Relaxed structures from a DFT study of Y in place of Al at the 180° domain wall on (11-20) in wurtzite AlN

They can include metastable forms and reference structures, such as a clean host or a free molecule. Learned potentials proposed many of the starting structures, and made any amorphous part.

The defect with the wall at one place (Al119N120Y), relaxed in r2SCAN+rVV10:
240
Lattice="9.9454 0 0 0 10.7515 0 -0.0003 2.6871 23.3518" pbc="T T T"
N 2.796 2.967 0.814
Al 4.71 2.978 0.82
N 7.768 2.967 0.813
Al 9.682 2.978 0.818
N 0.31 4.739 0.814
Al 2.224 4.728 0.82
N 5.281 4.74 0.815
Al 7.195 4.729 0.82
N 2.796 8.342 0.815
N 7.767 8.343 0.816
Al 4.71 8.353 0.821
Al 9.682 8.354 0.821
N 0.31 10.114 0.806
Al 2.224 10.104 0.816
N 5.281 10.115 0.813
Al 7.194 10.104 0.817
N 2.809 0.275 2.337
Al 4.697 0.272 2.336
N 7.779 0.275 2.338
Al 9.669 0.273 2.324
N 0.321 2.056 2.339
Al 2.211 2.058 2.337
N 5.294 2.056 2.343
Al 7.183 2.059 2.335
N 2.808 5.649 2.343
Al 4.697 5.647 2.339
Al 9.67 5.647 2.335
N 7.78 5.65 2.342
N 0.322 7.429 2.338
Al 2.212 7.433 2.337
N 5.294 7.431 2.344
Al 7.183 7.434 2.338
N 2.804 2.957 3.889
Al 4.7 2.958 3.891
N 7.777 2.958 3.885
Al 9.674 2.959 3.886
N 0.319 4.747 3.884
Al 2.215 4.747 3.891
N 5.29 4.749 3.891
Al 7.187 4.748 3.89
N 2.806 8.332 3.887
Al 4.702 8.333 3.892
N 7.778 8.333 3.888
Al 9.675 8.332 3.883
N 0.32 10.121 3.863
Al 2.217 10.123 3.883
N 5.291 10.123 3.887
Al 7.186 10.123 3.884
N 0.32 2.057 5.43
Al 2.218 2.058 5.438
N 5.291 2.062 5.44
Al 7.188 2.062 5.432
N 2.806 5.643 5.44
Al 4.703 5.644 5.441
N 7.778 5.645 5.437
Al 9.676 5.64 5.431
N 0.321 7.428 5.424
Al 2.218 7.435 5.436
N 5.294 7.435 5.442
Al 7.192 7.437 5.438
N 2.813 11.022 5.427
Al 4.707 11.021 5.437
N 7.776 11.024 5.428
Al 9.674 11.022 5.398
N 0.328 10.124 6.915
Al 9.678 2.948 6.981
N 2.8 2.952 6.993
Al 4.696 2.956 6.988
N 7.78 2.955 6.98
N 0.318 4.733 6.975
Al 2.216 4.743 6.987
N 5.29 4.747 6.993
Al 7.186 4.746 6.983
N 2.809 8.332 6.986
Al 4.705 8.335 6.989
N 7.786 8.336 6.985
Al 9.686 8.333 6.967
Al 2.223 10.125 6.972
N 5.3 10.124 6.989
Al 7.193 10.123 6.977
N 5.294 2.06 8.537
Al 7.178 2.06 8.525
N 2.813 5.639 8.536
Al 9.669 5.64 8.512
Al 4.697 5.652 8.544
N 7.778 5.653 8.528
N 0.332 7.391 8.489
Al 2.219 7.423 8.534
N 5.303 7.437 8.54
Al 7.189 7.437 8.534
N 2.836 11.03 8.515
Al 4.717 11.025 8.544
N 7.79 11.027 8.529
Al 9.685 11.007 8.457
N 0.316 2.059 8.558
Al 2.219 2.058 8.557
N 0.392 9.979 9.825
N 7.715 2.992 10.038
Al 9.634 3.059 10.043
Al 9.697 8.285 10.011
Al 2.273 10.076 10.021
N 2.814 2.968 10.083
Al 4.732 2.988 10.068
Al 2.227 4.733 10.072
N 0.312 4.792 10.055
N 5.273 4.763 10.082
Al 7.179 4.759 10.058
N 2.828 8.312 10.062
Al 4.733 8.345 10.079
N 7.779 8.331 10.071
N 5.319 10.121 10.085
Al 7.22 10.101 10.059
Al 2.934 2.034 11.713
N 4.868 2.068 11.713
Al 7.801 2.155 11.72
N 9.686 2.354 11.729
Al 0.406 5.676 11.722
N 2.321 5.652 11.715
Al 5.384 5.669 11.727
N 7.305 5.655 11.714
Al 2.897 7.416 11.715
N 4.814 7.431 11.722
Al 7.874 7.425 11.723
N 9.793 7.456 11.718
Y 0.176 11.02 11.701
N 2.45 10.998 11.661
Al 5.403 11.04 11.723
N 7.415 11.036 11.726
N 2.321 2.956 13.244
Al 2.906 4.752 13.246
Al 2.932 10.116 13.236
Al 0.424 3.035 13.276
Al 5.38 2.976 13.269
N 7.257 2.993 13.289
N 4.792 4.759 13.255
Al 7.884 4.77 13.263
N 9.775 4.808 13.288
Al 0.418 8.279 13.318
N 2.316 8.329 13.256
Al 5.385 8.319 13.258
N 7.262 8.302 13.264
N 4.837 10.123 13.262
Al 7.82 10.082 13.35
N 9.67 9.971 13.53
Al 2.892 2.059 14.807
N 4.786 2.068 14.812
Al 7.871 2.068 14.816
N 9.777 2.058 14.802
Al 0.427 5.641 14.848
N 2.322 5.638 14.813
Al 5.385 5.647 14.815
N 7.278 5.645 14.82
Al 2.902 7.434 14.817
N 4.795 7.438 14.817
Al 7.878 7.427 14.826
N 2.316 11.012 14.8
Al 5.372 11.031 14.831
N 9.772 7.397 14.863
Al 0.413 11.001 14.892
N 7.256 11.04 14.852
Al 0.413 2.948 16.371
N 2.309 2.953 16.36
Al 5.388 2.957 16.363
N 7.286 2.958 16.369
Al 2.905 4.744 16.363
N 4.8 4.747 16.364
Al 7.873 4.747 16.366
N 9.771 4.733 16.379
Al 0.41 8.333 16.386
N 2.309 8.332 16.364
Al 5.387 8.335 16.365
N 7.286 8.338 16.367
Al 2.898 10.122 16.365
N 4.791 10.123 16.371
Al 7.875 10.13 16.388
N 9.77 10.124 16.438
Al 2.903 2.061 17.913
N 4.799 2.061 17.913
Al 0.416 5.641 17.922
N 2.314 5.644 17.912
Al 5.389 5.645 17.913
N 7.286 5.647 17.915
Al 2.902 7.436 17.914
N 4.8 7.436 17.913
Al 7.875 7.437 17.919
N 9.771 7.429 17.93
N 2.316 11.022 17.919
Al 5.385 11.021 17.92
N 7.279 11.024 17.93
Al 7.873 12.812 17.919
N 9.771 12.81 17.923
Al 0.42 11.023 17.955
Al 0.418 2.959 19.466
N 2.315 2.958 19.462
Al 5.39 2.958 19.461
N 7.287 2.959 19.466
Al 2.905 4.748 19.461
N 4.801 4.749 19.463
Al 7.876 4.749 19.463
N 9.773 4.747 19.47
Al 0.417 8.332 19.471
N 2.315 8.332 19.464
Al 5.39 8.333 19.462
N 7.286 8.333 19.467
Al 2.906 10.122 19.465
N 4.8 10.123 19.468
Al 7.876 10.124 19.472
N 9.772 10.121 19.489
Al 0.422 5.647 21.018
N 2.312 5.649 21.009
Al 5.394 5.647 21.015
N 7.284 5.65 21.011
Al 2.909 7.433 21.015
N 4.798 7.431 21.011
Al 7.881 7.433 21.017
N 9.77 7.43 21.017
Al 0.423 11.024 21.029
N 2.312 11.026 21.013
Al 5.394 11.023 21.018
N 7.283 11.027 21.017
Al 2.909 12.81 21.014
N 4.798 12.808 21.009
Al 7.88 12.81 21.016
N 9.77 12.807 21.012
Al 0.411 2.978 22.531
N 2.325 2.967 22.536
Al 5.381 2.977 22.532
N 7.295 2.967 22.538
Al 2.897 4.729 22.533
N 4.81 4.74 22.538
Al 7.868 4.728 22.533
N 9.782 4.739 22.539
N 2.324 8.341 22.539
N 7.295 8.342 22.54
Al 0.41 8.352 22.536
Al 5.381 8.352 22.534
Al 2.897 10.103 22.535
N 4.81 10.114 22.541
Al 7.868 10.103 22.537
N 9.782 10.113 22.546

The defect with the wall at one place (Al119N120Y), relaxed in r2SCAN+rVV10:
240
Lattice="9.9454 0 0 0 10.7515 0 -0.0003 2.6871 23.3518" pbc="T T T"
N 2.805 2.967 0.815
Al 4.718 2.978 0.821
N 7.776 2.967 0.816
Al 9.69 2.979 0.82
N 0.318 4.739 0.817
Al 2.232 4.729 0.822
N 5.29 4.74 0.817
Al 7.203 4.729 0.822
N 2.805 8.343 0.817
N 7.775 8.343 0.819
Al 4.719 8.353 0.822
Al 9.689 8.354 0.823
N 0.318 10.114 0.808
Al 2.232 10.104 0.818
N 5.29 10.115 0.814
Al 7.203 10.104 0.82
N 2.817 0.276 2.337
Al 4.706 0.273 2.337
N 7.787 0.275 2.341
Al 9.677 0.273 2.326
N 0.329 2.056 2.341
Al 2.22 2.059 2.337
N 5.302 2.057 2.345
Al 7.191 2.059 2.34
Al 4.705 5.648 2.341
N 7.788 5.65 2.345
Al 9.678 5.648 2.337
N 2.817 5.651 2.344
N 0.33 7.43 2.34
Al 2.219 7.434 2.339
N 5.302 7.432 2.345
Al 7.191 7.434 2.341
N 2.814 2.959 3.887
Al 4.71 2.959 3.893
N 7.785 2.958 3.891
Al 9.682 2.96 3.888
N 0.327 4.748 3.885
Al 2.224 4.749 3.892
N 5.299 4.749 3.892
Al 7.196 4.748 3.894
N 2.814 8.334 3.889
Al 4.71 8.333 3.893
N 7.785 8.333 3.892
Al 9.683 8.332 3.885
N 0.328 10.122 3.865
Al 2.224 10.124 3.883
N 5.3 10.123 3.886
Al 7.194 10.123 3.889
N 0.329 2.059 5.431
Al 2.227 2.061 5.435
N 5.301 2.062 5.441
Al 7.197 2.061 5.441
N 2.814 5.647 5.44
Al 4.711 5.645 5.441
N 7.786 5.644 5.443
Al 9.684 5.641 5.433
N 0.329 7.43 5.426
Al 2.225 7.437 5.437
N 5.301 7.436 5.442
Al 7.198 7.436 5.441
N 2.821 11.024 5.424
Al 4.715 11.021 5.434
N 7.784 11.023 5.436
Al 9.68 11.024 5.4
N 0.33 10.125 6.917
Al 9.687 2.949 6.983
N 2.814 2.958 6.986
Al 4.712 2.957 6.991
N 7.791 2.953 6.994
N 0.329 4.734 6.976
Al 2.227 4.748 6.988
N 5.3 4.747 6.991
Al 7.195 4.744 6.992
N 2.814 8.338 6.989
Al 4.713 8.335 6.991
N 7.791 8.332 6.991
Al 9.69 8.333 6.97
Al 2.225 10.13 6.967
N 5.309 10.124 6.984
Al 7.202 10.122 6.989
Al 2.228 2.068 8.539
N 5.314 2.068 8.543
Al 7.208 2.059 8.547
N 2.822 5.645 8.535
Al 4.716 5.647 8.54
N 7.778 5.638 8.542
Al 9.673 5.641 8.507
N 0.328 7.398 8.492
Al 2.222 7.427 8.529
N 5.305 7.438 8.538
Al 7.198 7.434 8.539
N 2.844 11.04 8.503
Al 4.728 11.032 8.524
Al 9.687 11.001 8.463
N 0.323 2.058 8.552
N 7.784 11.012 8.555
N 0.429 9.972 9.826
Al 9.682 8.279 10.037
Al 2.28 10.082 10.005
N 2.843 2.993 10.066
Al 4.72 2.976 10.086
N 7.78 2.955 10.111
Al 9.676 3.035 10.078
N 0.325 4.808 10.067
Al 2.216 4.77 10.092
N 5.308 4.759 10.1
Al 7.194 4.752 10.109
N 2.838 8.303 10.091
Al 4.715 8.319 10.097
N 7.784 8.33 10.1
N 5.263 10.123 10.093
Al 7.168 10.116 10.119
Al 7.165 2.033 11.642
N 5.232 2.068 11.642
Al 2.299 2.155 11.635
N 0.414 2.354 11.625
N 2.795 5.655 11.641
Al 4.716 5.669 11.628
N 7.779 5.652 11.64
Al 9.693 5.676 11.633
Al 2.226 7.425 11.632
N 5.286 7.431 11.633
Al 7.202 7.416 11.64
N 0.307 7.456 11.637
N 2.685 11.036 11.629
Al 4.696 11.04 11.632
N 7.648 10.997 11.694
Y 9.922 11.021 11.654
N 2.385 2.991 13.317
Al 5.368 2.988 13.287
N 7.285 2.967 13.272
Al 0.466 3.059 13.312
Al 7.873 4.733 13.283
Al 2.92 4.759 13.297
N 4.827 4.763 13.273
N 9.788 4.791 13.3
Al 0.403 8.285 13.344
N 2.321 8.331 13.284
Al 5.367 8.345 13.277
N 7.272 8.312 13.293
Al 2.88 10.101 13.296
N 4.78 10.121 13.269
Al 7.827 10.075 13.334
N 9.708 9.979 13.53
Al 2.922 2.06 14.829
N 4.806 2.06 14.818
Al 7.881 2.058 14.797
N 9.784 2.059 14.797
Al 0.43 5.64 14.844
N 7.287 5.639 14.819
N 2.322 5.653 14.827
Al 5.403 5.652 14.811
Al 2.911 7.437 14.822
N 4.797 7.437 14.815
Al 7.88 7.423 14.822
N 2.309 11.026 14.826
Al 5.383 11.025 14.811
N 7.264 11.029 14.84
N 9.768 7.391 14.867
Al 0.415 11.007 14.898
Al 0.422 2.948 16.374
N 2.319 2.955 16.374
Al 5.404 2.956 16.366
N 7.3 2.952 16.361
Al 2.914 4.745 16.372
N 4.81 4.747 16.362
Al 7.884 4.743 16.368
N 9.781 4.732 16.38
Al 0.414 8.333 16.388
N 2.314 8.335 16.37
Al 5.395 8.335 16.366
N 7.291 8.332 16.37
Al 2.906 10.123 16.378
N 4.8 10.124 16.366
Al 7.877 10.124 16.383
N 9.772 10.124 16.44
Al 2.912 2.062 17.922
N 4.809 2.061 17.914
Al 0.424 5.64 17.924
N 2.322 5.645 17.918
Al 5.397 5.644 17.913
N 7.294 5.643 17.915
Al 2.908 7.437 17.918
N 4.806 7.435 17.914
Al 7.882 7.434 17.92
N 9.778 7.428 17.932
N 2.324 11.024 17.927
Al 5.393 11.02 17.918
N 7.287 11.022 17.928
Al 7.881 12.809 17.916
N 9.779 12.808 17.924
Al 0.426 11.022 17.957
Al 0.425 2.959 19.467
N 2.323 2.958 19.469
Al 5.399 2.958 19.463
N 7.296 2.957 19.465
Al 2.913 4.748 19.465
N 4.809 4.748 19.464
Al 7.885 4.747 19.464
N 9.781 4.746 19.472
Al 0.424 8.331 19.474
N 2.322 8.332 19.468
Al 5.398 8.332 19.463
N 7.294 8.331 19.468
Al 2.914 10.122 19.471
N 4.808 10.123 19.468
Al 7.883 10.122 19.471
N 9.779 10.12 19.492
Al 0.43 5.647 21.02
N 2.32 5.65 21.013
Al 5.403 5.647 21.016
N 7.292 5.649 21.012
Al 2.916 7.433 21.018
N 4.806 7.431 21.012
Al 7.888 7.433 21.019
N 9.778 7.429 21.019
Al 0.43 11.023 21.031
N 2.32 11.026 21.017
Al 5.402 11.023 21.018
N 7.29 11.026 21.018
Al 2.917 12.81 21.018
N 4.806 12.807 21.011
Al 7.888 12.809 21.017
N 9.778 12.806 21.014
Al 0.418 2.978 22.533
N 2.333 2.967 22.539
Al 5.39 2.977 22.534
N 7.304 2.966 22.54
Al 2.905 4.729 22.535
N 4.819 4.739 22.54
Al 7.876 4.728 22.535
N 9.79 4.739 22.541
N 2.332 8.342 22.541
N 7.304 8.341 22.542
Al 0.417 8.352 22.538
Al 5.39 8.352 22.536
Al 2.905 10.103 22.538
N 4.818 10.114 22.542
Al 7.875 10.103 22.539
N 9.789 10.113 22.548

The defect with the wall at one place (Al119N120Y), relaxed in r2SCAN+rVV10:
240
Lattice="9.9454 0 0 0 10.7515 0 -0.0003 2.6871 23.3518" pbc="T T T"
N 2.805 2.967 0.816
Al 4.719 2.978 0.823
N 7.776 2.966 0.816
Al 9.691 2.979 0.82
N 0.318 4.739 0.816
Al 2.232 4.729 0.823
N 5.29 4.74 0.818
Al 7.204 4.728 0.822
N 2.805 8.343 0.819
N 7.775 8.342 0.818
Al 4.719 8.354 0.824
Al 9.69 8.354 0.822
N 0.317 10.115 0.809
Al 2.232 10.104 0.819
N 5.29 10.116 0.815
Al 7.204 10.104 0.82
N 2.815 0.275 2.341
Al 4.704 0.273 2.338
N 7.786 0.275 2.342
Al 9.676 0.273 2.328
N 0.328 2.057 2.342
Al 2.218 2.059 2.339
N 5.301 2.057 2.346
Al 7.19 2.059 2.34
N 2.815 5.65 2.346
Al 4.704 5.648 2.341
N 7.787 5.649 2.346
Al 9.677 5.647 2.338
N 0.329 7.43 2.341
Al 2.218 7.434 2.34
N 5.301 7.432 2.347
Al 7.19 7.434 2.341
N 2.81 2.958 3.89
Al 4.706 2.958 3.895
N 7.782 2.958 3.893
Al 9.679 2.959 3.89
N 0.324 4.747 3.887
Al 2.221 4.748 3.893
N 5.296 4.749 3.893
Al 7.193 4.748 3.895
N 2.81 8.333 3.891
Al 4.707 8.333 3.895
N 7.782 8.333 3.892
Al 9.68 8.332 3.887
N 0.324 10.122 3.87
Al 2.221 10.124 3.887
N 5.296 10.123 3.889
Al 7.191 10.123 3.889
N 0.323 2.059 5.436
Al 2.222 2.06 5.439
N 5.295 2.061 5.444
Al 7.192 2.062 5.442
N 2.81 5.646 5.442
Al 4.707 5.644 5.443
N 7.782 5.644 5.444
Al 9.68 5.641 5.435
N 0.324 7.43 5.429
Al 2.221 7.436 5.439
N 5.296 7.436 5.444
Al 7.193 7.436 5.441
N 2.813 11.023 5.431
Al 4.708 11.021 5.437
N 7.779 11.023 5.436
Al 9.675 11.023 5.407
N 0.322 10.124 6.929
Al 9.679 2.95 6.987
N 2.808 2.955 6.99
Al 4.706 2.956 6.994
N 7.783 2.953 6.996
N 0.323 4.735 6.98
Al 2.221 4.746 6.99
N 5.295 4.746 6.993
Al 7.19 4.744 6.992
N 2.808 8.336 6.991
Al 4.706 8.334 6.993
N 7.783 8.333 6.99
Al 9.682 8.332 6.972
Al 2.217 10.127 6.976
N 5.299 10.124 6.987
Al 7.193 10.123 6.986
Al 2.217 2.065 8.545
N 5.303 2.064 8.547
N 2.815 5.644 8.537
Al 4.709 5.645 8.542
N 7.776 5.641 8.542
Al 9.672 5.642 8.515
N 0.322 7.404 8.499
Al 2.217 7.428 8.535
N 5.299 7.435 8.54
Al 7.192 7.435 8.539
N 2.821 11.035 8.516
Al 4.703 11.029 8.527
N 7.775 11.014 8.549
Al 9.682 11.001 8.476
N 0.313 2.059 8.555
Al 7.199 2.061 8.552
N 0.409 9.997 9.871
Al 9.682 8.286 10.042
Al 2.264 10.091 10.041
N 2.822 2.977 10.076
Al 4.703 2.974 10.084
N 7.775 2.956 10.113
Al 9.681 3.029 10.085
N 0.32 4.807 10.075
Al 2.217 4.764 10.091
N 5.298 4.761 10.101
Al 7.192 4.756 10.101
N 2.82 8.298 10.097
Al 4.702 8.311 10.096
N 7.775 8.334 10.097
N 5.228 10.118 10.089
Al 7.122 10.113 10.083
Al 2.265 2.136 11.666
N 5.233 2.081 11.658
Al 7.119 2.078 11.665
N 0.416 2.337 11.659
N 2.806 5.646 11.656
Al 4.701 5.649 11.659
N 7.789 5.648 11.655
Al 9.679 5.662 11.657
Al 2.213 7.435 11.659
N 5.308 7.433 11.654
Al 7.197 7.435 11.66
N 0.316 7.455 11.653
N 2.723 11.026 11.662
Al 4.674 11.025 11.663
N 7.549 11.016 11.661
Y 9.748 11.021 11.68
N 2.817 2.997 13.224
Al 4.715 3.002 13.203
N 7.77 2.963 13.191
Al 9.691 3.055 13.213
Al 7.205 4.737 13.189
N 0.306 4.809 13.222
Al 2.223 4.752 13.2
N 5.293 4.758 13.191
N 2.823 8.3 13.194
Al 4.716 8.325 13.192
N 7.763 8.336 13.204
Al 9.693 8.289 13.246
N 5.201 10.114 13.222
Al 7.112 10.081 13.204
Al 2.291 10.071 13.265
N 0.416 9.962 13.436
Al 7.873 2.024 14.825
N 9.799 2.042 14.816
N 4.836 2.071 14.833
N 7.3 5.641 14.835
N 2.337 5.655 14.847
Al 5.392 5.66 14.84
Al 2.915 7.412 14.847
N 4.831 7.426 14.841
N 7.28 11.016 14.828
Al 2.925 2.066 14.851
Al 0.422 5.669 14.87
Al 7.856 7.407 14.852
N 9.759 7.398 14.879
Al 0.473 11.03 14.921
Al 5.359 11.047 14.854
N 2.391 11.054 14.873
Al 0.432 2.952 16.361
N 2.323 2.966 16.375
Al 5.417 2.961 16.364
N 7.306 2.951 16.36
Al 2.922 4.747 16.369
N 4.812 4.743 16.368
Al 7.893 4.74 16.36
N 9.782 4.732 16.377
Al 0.427 8.34 16.368
N 2.322 8.342 16.365
Al 5.408 8.335 16.369
N 7.293 8.337 16.374
Al 2.933 10.124 16.39
N 4.816 10.118 16.386
Al 7.887 10.124 16.362
N 9.778 10.125 16.415
Al 2.918 2.062 17.921
N 4.816 2.062 17.914
Al 0.43 5.643 17.922
N 2.327 5.647 17.918
Al 5.404 5.646 17.917
N 7.301 5.643 17.912
Al 2.913 7.438 17.919
N 4.811 7.435 17.917
Al 7.892 7.435 17.919
N 9.789 7.434 17.922
Al 0.431 11.021 17.948
N 2.328 11.024 17.933
Al 5.408 11.023 17.928
N 7.301 11.021 17.919
Al 7.893 12.81 17.916
N 9.79 12.811 17.918
Al 0.432 2.959 19.464
N 2.329 2.959 19.468
Al 5.404 2.958 19.463
N 7.301 2.957 19.463
Al 2.918 4.75 19.465
N 4.815 4.749 19.465
Al 7.89 4.748 19.462
N 9.786 4.748 19.469
Al 0.43 8.332 19.468
N 2.328 8.334 19.468
Al 5.403 8.332 19.465
N 7.3 8.331 19.466
Al 2.919 10.124 19.474
N 4.815 10.124 19.472
Al 7.889 10.123 19.466
N 9.785 10.121 19.484
Al 0.434 5.647 21.019
Al 5.407 5.648 21.017
N 7.296 5.649 21.011
N 2.324 5.65 21.013
Al 2.92 7.434 21.019
N 4.81 7.432 21.014
Al 7.892 7.433 21.018
N 9.782 7.43 21.016
Al 0.434 11.024 21.027
N 2.324 11.027 21.02
Al 5.407 11.024 21.022
N 7.296 11.025 21.015
Al 2.921 12.81 21.018
N 4.81 12.808 21.011
Al 7.893 12.809 21.016
N 9.783 12.808 21.011
Al 0.42 2.978 22.532
N 2.335 2.967 22.54
Al 5.392 2.978 22.535
N 7.306 2.966 22.539
Al 2.907 4.729 22.536
N 4.821 4.74 22.541
Al 7.878 4.728 22.535
N 9.792 4.739 22.541
N 2.334 8.342 22.542
N 7.306 8.341 22.541
Al 0.419 8.353 22.537
Al 5.392 8.353 22.537
Al 2.907 10.103 22.54
N 4.821 10.115 22.544
Al 7.878 10.103 22.537
N 9.792 10.114 22.545

The defect with the wall at one place (Al119N120Y), relaxed in r2SCAN+rVV10:
240
Lattice="9.9454 0 0 0 10.7515 0 -0.0003 2.6871 23.3518" pbc="T T T"
N 2.803 2.967 0.815
Al 4.718 2.978 0.822
N 7.775 2.967 0.816
Al 9.69 2.979 0.82
N 0.317 4.74 0.816
Al 2.232 4.729 0.822
N 5.289 4.74 0.817
Al 7.203 4.729 0.823
N 2.803 8.343 0.818
N 7.775 8.343 0.819
Al 4.718 8.354 0.823
Al 9.689 8.354 0.822
N 0.317 10.115 0.809
Al 2.231 10.105 0.818
N 5.289 10.116 0.814
Al 7.202 10.104 0.82
N 2.815 0.275 2.34
Al 4.704 0.273 2.338
N 7.786 0.275 2.342
Al 9.675 0.273 2.328
N 0.327 2.057 2.342
Al 2.218 2.059 2.338
N 5.3 2.057 2.346
Al 7.19 2.059 2.34
Al 4.704 5.648 2.341
N 7.787 5.65 2.346
Al 9.677 5.648 2.338
N 2.814 5.65 2.345
N 0.328 7.431 2.342
Al 2.218 7.434 2.34
N 5.3 7.432 2.347
Al 7.19 7.434 2.341
N 2.81 2.958 3.89
Al 4.707 2.959 3.895
N 7.782 2.958 3.893
Al 9.68 2.96 3.89
N 0.324 4.748 3.888
Al 2.221 4.749 3.894
N 5.296 4.749 3.894
Al 7.193 4.749 3.895
N 2.811 8.333 3.891
Al 4.707 8.333 3.895
N 7.783 8.333 3.892
Al 9.68 8.333 3.887
N 0.324 10.123 3.87
Al 2.221 10.124 3.886
N 5.296 10.124 3.888
Al 7.191 10.123 3.889
N 0.324 2.059 5.435
Al 2.223 2.061 5.438
N 5.297 2.061 5.444
Al 7.193 2.062 5.442
N 2.811 5.646 5.442
Al 4.708 5.645 5.444
N 7.783 5.644 5.444
Al 9.681 5.641 5.436
N 0.325 7.431 5.43
Al 2.222 7.437 5.44
N 5.297 7.436 5.444
Al 7.194 7.436 5.442
N 2.815 11.023 5.43
Al 4.71 11.021 5.436
N 7.78 11.024 5.436
Al 9.677 11.024 5.406
N 0.324 10.124 6.928
N 2.809 2.956 6.989
Al 4.708 2.956 6.994
N 7.785 2.954 6.996
Al 9.681 2.951 6.987
N 0.325 4.736 6.981
Al 2.223 4.747 6.991
N 5.297 4.747 6.994
Al 7.192 4.745 6.993
N 2.81 8.337 6.992
Al 4.708 8.335 6.994
N 7.785 8.334 6.992
Al 9.684 8.333 6.974
Al 2.219 10.128 6.975
N 5.301 10.125 6.986
Al 7.195 10.124 6.987
Al 2.22 2.065 8.543
N 5.306 2.065 8.547
N 2.818 5.644 8.538
Al 4.712 5.646 8.544
N 7.778 5.643 8.543
Al 9.674 5.642 8.516
N 0.325 7.404 8.501
Al 2.22 7.428 8.536
N 5.301 7.436 8.542
Al 7.195 7.436 8.541
N 2.825 11.036 8.514
Al 4.706 11.03 8.527
N 7.778 11.015 8.55
Al 9.684 11.002 8.473
N 0.315 2.06 8.555
Al 7.202 2.062 8.551
N 0.416 9.994 9.864
Al 9.686 8.284 10.045
Al 2.271 10.091 10.04
N 2.824 2.979 10.075
Al 4.706 2.974 10.087
N 7.778 2.961 10.111
Al 9.685 3.03 10.087
N 0.323 4.809 10.078
Al 2.22 4.766 10.094
N 5.301 4.761 10.103
Al 7.196 4.76 10.105
N 2.825 8.297 10.099
Al 4.706 8.31 10.1
N 7.779 8.337 10.098
N 5.231 10.117 10.087
Al 7.125 10.116 10.087
Al 2.27 2.136 11.658
N 5.231 2.085 11.66
Al 7.125 2.083 11.659
N 0.414 2.334 11.66
N 2.806 5.642 11.66
Al 4.707 5.647 11.659
N 7.789 5.648 11.662
Al 9.687 5.662 11.66
Al 2.22 7.438 11.66
N 5.306 7.438 11.661
Al 7.203 7.442 11.66
N 0.316 7.466 11.664
N 2.723 11.019 11.663
Al 4.686 11.021 11.66
N 7.553 11.019 11.662
Y 9.758 11.012 11.669
N 2.828 2.984 13.243
Al 4.703 2.976 13.236
N 7.784 2.962 13.207
Al 9.682 3.031 13.236
N 0.328 4.803 13.24
Al 2.217 4.764 13.229
N 5.305 4.756 13.214
Al 7.192 4.755 13.219
N 2.829 8.301 13.223
Al 4.703 8.312 13.225
N 7.784 8.339 13.223
N 5.238 10.112 13.233
Al 7.124 10.113 13.242
Al 9.683 8.286 13.285
Al 2.271 10.088 13.291
N 0.427 9.987 13.474
Al 2.23 2.05 14.748
Al 7.218 2.039 14.743
N 0.308 2.053 14.743
N 5.306 2.057 14.747
Al 4.724 5.663 14.749
N 7.767 5.645 14.759
N 2.813 5.653 14.759
Al 9.681 5.657 14.778
N 0.314 7.391 14.802
Al 2.227 7.408 14.761
N 5.295 7.425 14.757
Al 7.203 7.412 14.754
N 7.775 11.018 14.755
Al 9.702 11.024 14.829
N 2.829 11.053 14.782
Al 4.722 11.052 14.767
Al 0.414 2.971 16.395
N 2.326 2.966 16.387
Al 5.399 2.973 16.387
N 7.312 2.956 16.385
Al 2.908 4.726 16.389
N 4.825 4.735 16.384
Al 7.868 4.722 16.397
N 9.78 4.727 16.399
Al 5.39 8.349 16.392
N 7.304 8.334 16.389
Al 0.417 8.358 16.405
N 2.334 8.352 16.387
Al 2.914 10.111 16.404
N 4.83 10.115 16.394
Al 7.86 10.1 16.407
N 9.766 10.112 16.45
Al 2.916 2.061 17.911
Al 0.43 5.644 17.914
N 2.322 5.649 17.912
Al 5.402 5.645 17.911
N 7.292 5.647 17.919
Al 2.915 7.436 17.911
N 4.805 7.43 17.916
Al 7.892 7.431 17.915
N 9.781 7.428 17.926
Al 0.431 11.023 17.943
N 2.322 11.027 17.926
Al 5.402 11.024 17.921
N 7.287 11.026 17.928
N 4.806 12.809 17.912
Al 7.891 12.807 17.916
N 9.78 12.805 17.922
Al 0.429 2.959 19.466
N 2.326 2.958 19.464
Al 5.4 2.958 19.462
N 7.297 2.956 19.464
Al 2.914 4.749 19.462
N 4.811 4.749 19.463
Al 7.888 4.747 19.465
N 9.785 4.748 19.467
Al 0.428 8.332 19.471
N 2.325 8.332 19.465
Al 5.401 8.332 19.464
N 7.298 8.331 19.465
Al 2.915 10.122 19.471
N 4.81 10.123 19.469
Al 7.887 10.122 19.471
N 9.783 10.122 19.485
Al 0.431 5.647 21.017
N 2.321 5.65 21.011
Al 5.404 5.647 21.015
N 7.293 5.649 21.012
Al 2.918 7.434 21.017
N 4.807 7.431 21.012
Al 7.89 7.433 21.018
N 9.779 7.43 21.016
Al 0.432 11.023 21.027
N 2.321 11.026 21.017
Al 5.404 11.022 21.019
N 7.292 11.025 21.016
Al 2.918 12.81 21.015
N 4.808 12.807 21.01
Al 7.89 12.809 21.016
N 9.78 12.807 21.012
Al 0.419 2.979 22.532
N 2.333 2.967 22.538
Al 5.39 2.977 22.534
N 7.304 2.966 22.54
Al 2.905 4.729 22.534
N 4.819 4.74 22.54
Al 7.876 4.728 22.535
N 9.791 4.739 22.541
N 2.333 8.341 22.541
N 7.304 8.341 22.541
Al 0.418 8.353 22.537
Al 5.39 8.352 22.536
Al 2.905 10.103 22.538
N 4.819 10.114 22.543
Al 7.876 10.103 22.538
N 9.79 10.114 22.546
